Relaxed point defects in FeRh2MnNi4 (P4mm)

Each is one defect in a periodic cell, named by the atoms that it adds and removes. Nearby atoms may have rearranged, and its site needn't be the most stable one. Unless it was free, the lattice is the bulk crystal's, which may come from another functional.

One Fe vacancy (Fe7Mn8Ni32Rh16, net moment 56 μB), relaxed in r2SCAN:
63
Lattice="5.9017 5.9017 0 5.9017 -5.9017 0 0 0 -11.1715" pbc="T T T"
Fe 5.902 0 -11.159
Rh 4.437 -4.437 -9.771
Rh 1.464 -1.464 -9.771
Rh 1.464 1.464 -9.771
Rh 4.437 4.437 -9.771
Rh 4.42 -1.482 -9.743
Rh 7.384 -1.482 -9.743
Rh 4.42 1.482 -9.743
Rh 7.384 1.482 -9.743
Mn 2.951 -2.951 -8.117
Mn 5.902 -2.977 -8.093
Mn 0 0 -8.121
Mn 2.924 0 -8.093
Mn 5.902 0 -8.117
Mn 8.879 0 -8.093
Mn 2.951 2.951 -8.117
Mn 5.902 2.977 -8.093
Rh 4.438 -4.438 -6.491
Rh 1.464 -1.464 -6.491
Rh 4.436 -1.466 -6.519
Rh 7.367 -1.466 -6.519
Rh 1.464 1.464 -6.491
Rh 4.436 1.466 -6.519
Rh 7.367 1.466 -6.519
Rh 4.438 4.438 -6.491
Ni 2.951 -2.951 -5.071
Ni 5.902 -2.932 -5.067
Ni 2.969 0 -5.067
Ni 8.834 0 -5.067
Ni 5.902 2.932 -5.067
Ni 2.951 2.951 -5.071
Ni 0 0 -5.011
Ni 5.902 0 -5.016
Ni 4.395 -4.395 -3.822
Ni 1.506 -1.506 -3.822
Ni 4.402 -1.499 -3.795
Ni 7.401 -1.499 -3.795
Ni 1.506 1.506 -3.822
Ni 4.402 1.499 -3.795
Ni 7.401 1.499 -3.795
Ni 4.395 4.395 -3.822
Ni 0 0 -2.689
Ni 5.902 0 -2.662
Ni 5.902 -2.97 -2.584
Ni 2.931 0 -2.584
Ni 8.872 0 -2.584
Ni 5.902 2.97 -2.584
Ni 2.951 -2.951 -2.502
Ni 2.951 2.951 -2.502
Ni 4.54 -4.54 -1.281
Ni 1.362 -1.362 -1.281
Ni 4.471 -1.431 -1.322
Ni 7.332 -1.431 -1.322
Ni 1.362 1.362 -1.281
Ni 4.471 1.431 -1.322
Ni 7.332 1.431 -1.322
Ni 4.54 4.54 -1.281
Fe 2.951 -2.951 -0.088
Fe 2.951 2.951 -0.088
Fe 5.902 -2.966 -0.015
Fe 2.936 0 -0.015
Fe 8.868 0 -0.015
Fe 5.902 2.966 -0.015
